Relaxed surfaces of PtCoNi4 (Cmmm)

Miller indices refer to the conventional cell with roughly a = 3.6 Å, b = 10.7 Å, c = 3.6 Å. A slab's termination, or an adsorbate's site, needn't be the most stable one. Unless it was free, the lattice is the bulk crystal's, which may come from another functional.

A (131) slab (5 Co, 20 Ni and 5 Pt atoms, net moment 28.2 μB), relaxed in r2SCAN:
30
Lattice="5.0677 0 0 -1.2607 6.5803 0 0 0 22.5497" pbc="T T F"
Pt 0.001 2.944 7.109
Ni 1.245 0.691 7.169
Ni 3.827 0.678 7.177
Co 2.535 2.986 7.167
Ni 3.785 5.143 7.2
Ni 1.29 5.159 7.209
Co 0.001 1.474 9.171
Pt 2.531 1.466 9.212
Ni 1.263 3.681 9.223
Ni 3.805 3.693 9.231
Ni 0.005 5.808 9.196
Ni 2.537 5.814 9.195
Ni 2.538 4.346 11.235
Pt 0 0 11.275
Co 2.534 0 11.275
Ni 1.269 2.234 11.315
Ni 3.804 2.221 11.29
Ni 0.003 4.359 11.26
Ni 0.002 2.887 13.319
Ni 2.544 2.9 13.326
Pt 1.276 5.115 13.338
Ni 1.27 0.766 13.355
Ni 3.802 0.772 13.354
Co 3.806 5.106 13.379
Ni 0.022 1.437 15.35
Ni 2.517 1.421 15.341
Co 1.272 3.595 15.383
Pt 3.806 3.636 15.44
Ni -0.02 5.902 15.373
Ni 2.562 5.889 15.38

A (151) slab (14 Co, 56 Ni and 14 Pt atoms, net moment 78.4 μB), relaxed in r2SCAN:
84
Lattice="5.0677 0 0 2.5545 16.611 0 0 0 25.6914" pbc="T T F"
Pt 2.543 2.015 7.174
Co 5.076 2.106 7.265
Ni 1.267 4.099 7.758
Ni 3.819 4.114 7.776
Ni 2.537 12.366 7.827
Ni 5.074 12.381 7.838
Ni 2.52 6.15 8.245
Ni 5.1 6.118 8.246
Ni 3.789 14.387 8.224
Ni 6.358 14.397 8.224
Pt 2.551 16.569 8.628
Co 5.085 16.573 8.622
Pt 6.329 8.316 8.719
Co 3.799 8.36 8.785
Ni 3.805 2.118 9.347
Ni 2.549 10.431 9.292
Ni 5.046 10.426 9.274
Ni 1.275 2.12 9.356
Ni 3.815 12.492 9.837
Ni 6.328 12.501 9.84
Ni 2.544 4.217 9.86
Ni 5.071 4.216 9.856
Co 1.272 6.399 10.372
Pt 3.803 6.384 10.41
Co 2.54 14.702 10.386
Pt 5.071 14.711 10.407
Ni 1.246 0.216 10.935
Ni 3.807 0.225 10.949
Ni 2.528 8.523 10.949
Ni 5.072 8.542 10.959
Ni 5.068 2.282 11.439
Ni 3.805 10.592 11.418
Ni 6.338 10.588 11.42
Ni 2.531 2.29 11.455
Pt 2.54 12.751 12.024
Co 5.074 12.761 12.023
Pt 1.269 4.449 12.051
Co 3.804 4.45 12.054
Ni 2.538 6.596 12.629
Ni 5.075 6.59 12.608
Ni 3.813 14.903 12.625
Ni 6.35 14.896 12.607
Ni 2.532 0.351 13.066
Ni 5.063 0.358 13.084
Ni 3.807 8.657 13.062
Ni 6.338 8.664 13.084
Co 2.541 10.804 13.637
Pt 5.076 10.804 13.64
Co 1.271 2.493 13.668
Pt 3.805 2.503 13.667
Ni 3.814 12.964 14.236
Ni 2.54 4.661 14.273
Ni 5.075 4.666 14.271
Ni 6.344 12.972 14.252
Ni 1.273 6.712 14.732
Ni 3.817 6.731 14.742
Ni 2.538 15.028 14.743
Ni 5.099 15.037 14.756
Pt 1.274 0.543 15.284
Co 3.805 0.552 15.305
Pt 2.541 8.87 15.282
Co 5.073 8.855 15.319
Ni 3.801 11.037 15.832
Ni 6.341 11.038 15.835
Ni 2.529 2.762 15.855
Ni 5.084 2.753 15.852
Ni 2.54 13.136 16.345
Ni 5.07 13.134 16.336
Ni 1.299 4.827 16.417
Ni 3.796 4.823 16.399
Co 2.546 6.894 16.906
Pt 5.084 6.938 16.973
Co 3.814 15.292 17.069
Pt 6.349 15.296 17.063
Ni 3.824 9.104 17.446
Ni 6.313 9.136 17.445
Ni 2.556 0.867 17.467
Ni 5.055 0.857 17.468
Ni 1.271 2.872 17.853
Ni 3.808 2.887 17.865
Ni 2.526 11.14 17.916
Ni 5.078 11.155 17.933
Co 6.337 13.148 18.426
Pt 3.802 13.239 18.518

A (111) slab (5 Co, 20 Ni and 5 Pt atoms, net moment 27.9 μB), relaxed in r2SCAN:
30
Lattice="5.0677 0 0 1.269 5.519 0 0 0 25.7132" pbc="T T F"
Ni 1.239 2.645 7.257
Ni 3.835 2.666 7.256
Pt 2.537 0.594 7.867
Co 5.068 0.631 7.911
Ni 5.068 4.058 8.74
Ni 2.548 4.053 8.752
Ni 1.274 2.076 9.59
Ni 3.792 2.06 9.593
Pt 1.269 5.509 10.395
Co 3.802 5.492 10.352
Ni 5.066 3.425 11.199
Ni 2.532 3.452 11.22
Ni 1.268 1.488 12.04
Ni 3.796 1.493 12.036
Co 1.265 4.937 12.857
Pt 3.799 4.937 12.857
Ni 2.532 2.862 13.677
Ni 5.061 2.868 13.673
Ni 1.262 0.93 14.514
Ni 3.797 0.904 14.493
Pt 1.26 4.366 15.318
Co 3.795 4.383 15.361
Ni 2.536 2.296 16.12
Ni 5.055 2.279 16.123
Ni 1.26 0.298 16.973
Ni 3.781 0.303 16.961
Co 1.261 3.725 17.802
Pt 3.792 3.762 17.846
Ni 2.494 1.689 18.457
Ni 5.089 1.711 18.457

A (010) slab (2 Co, 8 Ni and 2 Pt atoms, net moment 11 μB), relaxed in r2SCAN with the first 4 atoms held:
12
Lattice="3.5863 0 0 0 3.5805 0 0 0 23.1386" pbc="T T F"
Ni 0 0 10.643
Ni 1.793 1.79 10.657
Pt 1.793 0 12.482
Co 0 1.79 12.482
Pt 0 0 7.128
Co 1.793 1.79 7.154
Ni 1.793 0 8.949
Ni 0 1.79 8.927
Ni 0 0 14.341
Ni 1.793 1.79 14.339
Ni 1.793 0 15.948
Ni 0 1.79 15.951
